Relaxed structures: Fm-3m YH2(111) on F-43m SiGe(110)

11 cells of YH2(111) on 6 of SiGe(110), with [2-31] along [1-1-1]; the film is strained by +3.8% and −2.6% in the plane and −0.1% along its normal. The learned potential PET-MAD placed the film on the substrate, for up to three pairs of terminations. DFT then relaxed up to 6 Å on each side of the interface, with the rest of the substrate held and the rest of the film rigid, and the same atoms of each slab alone.

The interface (72 Ge, 100 H, 72 Si and 44 Y atoms), relaxed in r2SCAN+rVV10:
288
Lattice="7.8213 5.5305 0 -7.8213 11.061 0 0 0 50.4" pbc="T T F"
H -1.949 3.64 7.638
H 1.962 3.64 7.638
H -5.859 9.171 7.638
H -1.949 9.171 7.638
H 1.962 9.171 7.638
H -1.949 14.701 7.638
H 0.014 0.519 7.668
H -3.897 6.05 7.668
H 0.014 6.05 7.668
H 3.924 6.05 7.668
H -3.897 11.58 7.668
H 0.014 11.581 7.668
Si 0.007 1.399 8.875
Ge 1.963 2.748 8.891
Si -3.903 6.929 8.875
Si 0.007 6.929 8.875
Si 3.918 6.929 8.875
Ge -1.948 8.278 8.891
Ge 1.963 8.278 8.891
Ge 5.874 8.278 8.891
Si -3.903 12.46 8.875
Si 0.007 12.46 8.875
Ge -1.948 13.809 8.891
Ge 1.963 13.809 8.891
Si -1.95 4.153 10.81
Si 1.961 4.153 10.81
Si 5.872 4.153 10.81
Ge -3.903 5.533 10.811
Ge 0.007 5.533 10.811
Ge 3.918 5.533 10.811
Si -5.86 9.684 10.81
Si -1.95 9.684 10.81
Si 1.961 9.684 10.81
Ge -7.814 11.063 10.811
Ge -3.903 11.063 10.811
Ge 0.007 11.063 10.811
Si 0.003 1.384 12.763
Ge -1.952 2.767 12.765
Ge 1.959 2.767 12.765
Si -3.908 6.914 12.763
Si 0.003 6.914 12.763
Si 3.913 6.914 12.763
Ge -5.862 8.297 12.765
Ge -1.952 8.297 12.765
Ge 1.959 8.297 12.765
Si -3.908 12.445 12.763
Si 0.003 12.445 12.763
Ge -1.951 13.828 12.765
Ge 0 0 14.719
Si -1.955 4.148 14.719
Si 1.955 4.148 14.719
Si 5.866 4.148 14.719
Ge -3.911 5.531 14.719
Ge 0 5.53 14.719
Ge 3.911 5.53 14.719
Si -5.866 9.678 14.719
Si -1.955 9.678 14.719
Si 1.955 9.678 14.719
Ge -3.911 11.061 14.719
Ge 0 11.061 14.719
Si 0 1.383 16.674
Ge -1.955 2.765 16.674
Ge 1.955 2.765 16.674
Si -3.911 6.913 16.674
Si 0 6.913 16.674
Si 3.911 6.913 16.674
Ge -5.866 8.296 16.674
Ge -1.955 8.296 16.674
Ge 1.955 8.296 16.674
Si -3.911 12.444 16.674
Si 0 12.444 16.674
Ge -1.955 13.826 16.674
Ge 0 0 18.63
Si -1.955 4.148 18.63
Si 1.955 4.148 18.63
Si 5.866 4.148 18.63
Ge -3.911 5.531 18.63
Ge 0 5.53 18.63
Ge 3.911 5.53 18.63
Si -5.866 9.678 18.63
Si -1.955 9.678 18.63
Si 1.955 9.678 18.63
Ge -3.911 11.061 18.63
Ge 0 11.061 18.63
Si 0 1.383 20.585
Ge -1.955 2.765 20.585
Ge 1.955 2.765 20.585
Si -3.911 6.913 20.585
Si 0 6.913 20.585
Si 3.911 6.913 20.585
Ge -5.866 8.296 20.585
Ge -1.955 8.296 20.585
Ge 1.955 8.296 20.585
Si -3.911 12.444 20.585
Si 0 12.444 20.585
Ge -1.955 13.826 20.585
Ge 0 0 22.54
Si -1.955 4.148 22.54
Si 1.955 4.148 22.54
Si 5.866 4.148 22.54
Ge -3.911 5.531 22.54
Ge 0 5.53 22.54
Ge 3.911 5.53 22.54
Si -5.866 9.678 22.54
Si -1.955 9.678 22.54
Si 1.955 9.678 22.54
Ge -3.911 11.061 22.54
Ge 0 11.061 22.54
Si 0 1.383 24.496
Ge -1.955 2.765 24.496
Ge 1.955 2.765 24.496
Si -3.911 6.913 24.496
Si 0 6.913 24.496
Si 3.911 6.913 24.496
Ge -5.866 8.296 24.496
Ge -1.955 8.296 24.496
Ge 1.955 8.296 24.496
Si -3.911 12.444 24.496
Si 0 12.444 24.496
Ge -1.955 13.826 24.496
Si 1.899 4.142 26.43
Si -1.998 4.177 26.418
Si 5.815 4.17 26.423
Ge 3.838 5.523 26.446
Si -5.856 9.68 26.442
Ge -3.88 11.02 26.428
Ge -0.016 16.539 26.396
Ge -3.945 5.578 26.488
Ge -0.032 5.564 26.516
Si -1.913 9.659 26.489
Si 1.947 9.661 26.517
Ge 0.016 11.076 26.452
Ge 5.774 8.16 28.214
Si -0.086 1.305 28.32
Ge 1.899 2.632 28.278
Si -3.903 12.425 28.344
Si 0.003 12.562 28.336
Si 3.808 6.83 28.448
Si -3.911 7.018 28.436
Ge -1.999 13.865 28.369
Ge -1.912 8.346 28.533
Ge -5.869 8.425 28.479
Si -0.015 6.847 28.596
Ge 1.921 8.315 28.559
Si -2.075 3.916 30.133
Si 1.95 3.777 30.313
Ge -3.737 5.609 30.337
Ge 3.727 5.473 30.441
Ge 7.593 5.699 30.407
Si -5.934 9.891 30.426
Ge -3.91 11.311 30.449
Ge 0.068 11.399 30.359
Si -2.026 15.068 30.441
Ge -0.074 5.261 30.476
Si -1.897 9.743 30.543
Si 1.914 9.836 30.515
H 1.093 6.737 32.626
H 4.74 7.698 32.629
H -5.397 8.084 32.634
Y 1.188 1.185 32.741
Y -1.063 7.176 32.727
Y 0.329 14.162 32.655
H 0.408 3.182 32.793
Y -1.65 3.748 32.849
Y 5.481 5.68 32.786
Y 2.649 8.132 32.815
Y -3.975 9.678 32.834
H -1.133 12.637 32.754
Y -3.183 13.245 32.75
Y 1.84 4.76 32.862
Y 3.099 11.638 32.92
Y -0.353 10.598 32.976
H 3.963 4.194 33.072
H -0.244 16.208 33.237
H -2.473 5.693 33.316
H -3.29 7.658 33.522
H -4.624 11.704 33.463
H -0.973 1.712 33.644
H 2.484 2.725 33.649
H 0.386 8.561 33.566
H -6.006 10.027 33.615
H -2.468 11.228 33.618
H 1.002 12.223 33.636
H -0.219 5.276 33.697
H 3.306 6.229 33.708
H 4.009 9.634 33.658
H -1.745 14.666 33.666
H 1.758 10.105 33.812
H -1.81 9.127 33.998
H 1.086 1.135 35.021
H -1.017 7.13 35.017
H -3.181 13.203 35.031
H 0.359 14.182 35.002
H -1.751 3.653 35.142
H 1.82 4.665 35.127
H 5.383 5.659 35.074
H 2.53 8.145 35.065
H -3.948 9.684 35.073
H 3.254 11.717 35.129
H -0.348 10.737 35.174
Y -3.102 7.719 35.844
Y -1.01 1.659 35.903
Y 2.547 2.644 35.893
Y -0.285 5.186 35.917
Y 3.27 6.188 35.918
Y 0.428 8.686 35.862
Y 3.977 9.684 35.913
Y -6.002 10.172 35.87
Y -2.449 11.181 35.882
Y 1.117 12.228 35.91
Y -1.709 14.704 35.888
H 0.464 3.169 36.565
H 4.016 4.168 36.566
H -2.398 5.71 36.569
H 1.171 6.71 36.567
H 4.733 7.701 36.579
H -5.209 8.199 36.558
H -1.658 9.212 36.61
H 1.869 10.217 36.594
H -4.541 11.701 36.567
H -0.982 12.704 36.562
H -0.262 16.242 36.562
H -0.973 1.659 38.089
H 2.582 2.665 38.089
H -0.262 5.179 38.089
H 3.293 6.184 38.089
H -3.106 7.692 38.089
H 0.449 8.698 38.089
H 4.004 9.704 38.089
H -5.95 10.206 38.089
H -2.395 11.212 38.089
H 1.16 12.217 38.089
H -1.684 14.731 38.089
Y 0.479 3.178 38.831
Y 4.034 4.183 38.831
Y -2.365 5.692 38.831
Y 1.19 6.697 38.831
Y 4.745 7.703 38.831
Y -5.209 8.205 38.831
Y -1.654 9.211 38.831
Y 1.901 10.216 38.831
Y -4.498 11.725 38.831
Y -0.943 12.73 38.831
Y -0.232 16.25 38.831
H 1.224 1.177 39.593
H -1.62 3.691 39.593
H 1.935 4.697 39.593
H 5.49 5.702 39.593
H -0.909 7.211 39.593
H 2.646 8.216 39.593
H -3.753 9.725 39.593
H -0.198 10.73 39.593
H 3.357 11.736 39.593
H -3.042 13.244 39.593
H 0.513 14.25 39.593
H 0.495 3.188 41.125
H 4.051 4.193 41.125
H -2.349 5.702 41.125
H 1.206 6.707 41.125
H 4.762 7.713 41.125
H -5.193 8.215 41.125
H -1.638 9.221 41.125
H 1.918 10.226 41.125
H -4.482 11.735 41.125
H -0.927 12.74 41.125
H -0.216 16.26 41.125
Y 1.246 1.186 41.791
Y -1.598 3.699 41.791
Y 1.957 4.705 41.791
Y 5.512 5.711 41.791
Y -0.887 7.219 41.791
Y 2.668 8.224 41.791
Y -3.731 9.733 41.791
Y -0.176 10.738 41.791
Y 3.379 11.744 41.791
Y -3.02 13.252 41.791
Y 0.535 14.258 41.791
H -0.866 1.701 42.715
H 2.689 2.706 42.715
H -0.155 5.22 42.715
H 3.4 6.226 42.715
H -3 7.734 42.715
H 0.556 8.739 42.715
H 4.111 9.745 42.715
H -5.844 10.248 42.715
H -2.288 11.253 42.715
H 1.267 12.259 42.715
H -1.577 14.773 42.715

The strained slab of Fm-3m YH2(111) alone (88 H and 44 Y atoms), relaxed in r2SCAN+rVV10:
132
Lattice="7.8213 5.5305 0 -7.8213 11.061 0 0 0 24" pbc="T T F"
H 0.298 3.128 6.673
H 3.854 4.133 6.673
H -2.546 5.642 6.673
H 1.01 6.647 6.672
H 4.565 7.653 6.672
H -5.39 8.156 6.673
H -1.835 9.161 6.673
H 1.72 10.167 6.673
H -4.679 11.675 6.673
H -1.124 12.681 6.672
H -0.413 16.2 6.673
Y 1.027 1.126 7.616
Y -1.817 3.64 7.616
Y 1.738 4.645 7.616
Y 5.293 5.651 7.616
Y -1.106 7.159 7.616
Y 2.449 8.165 7.616
Y -3.95 9.673 7.616
Y -0.395 10.679 7.616
Y 3.16 11.684 7.616
Y -3.239 13.192 7.616
Y 0.316 14.198 7.616
H -1.06 1.643 8.219
H 2.495 2.649 8.219
H -0.349 5.163 8.219
H 3.206 6.168 8.219
H -3.193 7.677 8.219
H 0.362 8.682 8.219
H 3.917 9.688 8.219
H -6.037 10.191 8.219
H -2.482 11.196 8.219
H 1.073 12.202 8.219
H -1.771 14.716 8.219
H 1.068 1.136 9.774
H -1.776 3.65 9.774
H 1.779 4.655 9.774
H 5.334 5.661 9.774
H -1.065 7.169 9.774
H 2.49 8.175 9.774
H -3.909 9.683 9.774
H -0.354 10.689 9.774
H 3.201 11.694 9.774
H -3.198 13.203 9.774
H 0.357 14.208 9.774
Y -1.023 1.652 10.499
Y 2.533 2.658 10.499
Y -0.312 5.171 10.499
Y 3.244 6.177 10.499
Y -3.156 7.685 10.499
Y 0.399 8.691 10.499
Y 3.954 9.697 10.499
Y -6 10.199 10.499
Y -2.445 11.205 10.499
Y 1.11 12.21 10.499
Y -1.734 14.724 10.499
H 0.431 3.175 11.265
H 3.986 4.181 11.265
H -2.413 5.689 11.265
H 1.142 6.694 11.265
H 4.697 7.7 11.265
H -5.258 8.203 11.265
H -1.702 9.208 11.265
H 1.853 10.214 11.265
H -4.546 11.722 11.265
H -0.991 12.728 11.265
H -0.28 16.247 11.265
H -0.999 1.656 12.744
H 2.556 2.662 12.744
H -0.288 5.176 12.744
H 3.267 6.181 12.744
H -3.132 7.69 12.744
H 0.423 8.695 12.744
H 3.978 9.701 12.744
H -5.976 10.204 12.744
H -2.421 11.209 12.744
H 1.134 12.215 12.744
H -1.71 14.728 12.744
Y 0.453 3.175 13.487
Y 4.008 4.18 13.487
Y -2.391 5.689 13.487
Y 1.164 6.694 13.487
Y 4.719 7.7 13.487
Y -5.235 8.203 13.487
Y -1.68 9.208 13.487
Y 1.875 10.214 13.487
Y -4.524 11.722 13.487
Y -0.969 12.728 13.487
Y -0.258 16.247 13.487
H 1.198 1.175 14.248
H -1.646 3.689 14.248
H 1.909 4.694 14.248
H 5.464 5.7 14.248
H -0.935 7.208 14.248
H 2.62 8.214 14.248
H -3.779 9.722 14.248
H -0.224 10.727 14.248
H 3.331 11.733 14.248
H -3.068 13.241 14.248
H 0.487 14.247 14.248
H 0.47 3.185 15.78
H 4.025 4.19 15.78
H -2.374 5.699 15.78
H 1.181 6.704 15.78
H 4.736 7.71 15.78
H -5.219 8.213 15.78
H -1.663 9.218 15.78
H 1.892 10.224 15.78
H -4.508 11.732 15.78
H -0.952 12.738 15.78
H -0.242 16.257 15.78
Y 1.22 1.183 16.447
Y -1.624 3.697 16.447
Y 1.931 4.702 16.447
Y 5.486 5.708 16.447
Y -0.913 7.216 16.447
Y 2.642 8.222 16.447
Y -3.757 9.73 16.447
Y -0.202 10.736 16.447
Y 3.353 11.741 16.447
Y -3.046 13.249 16.447
Y 0.509 14.255 16.447
H -0.892 1.698 17.371
H 2.663 2.703 17.371
H -0.181 5.217 17.371
H 3.374 6.223 17.371
H -3.025 7.731 17.371
H 0.53 8.737 17.371
H 4.085 9.742 17.371
H -5.87 10.245 17.371
H -2.314 11.25 17.371
H 1.241 12.256 17.371
H -1.603 14.77 17.371
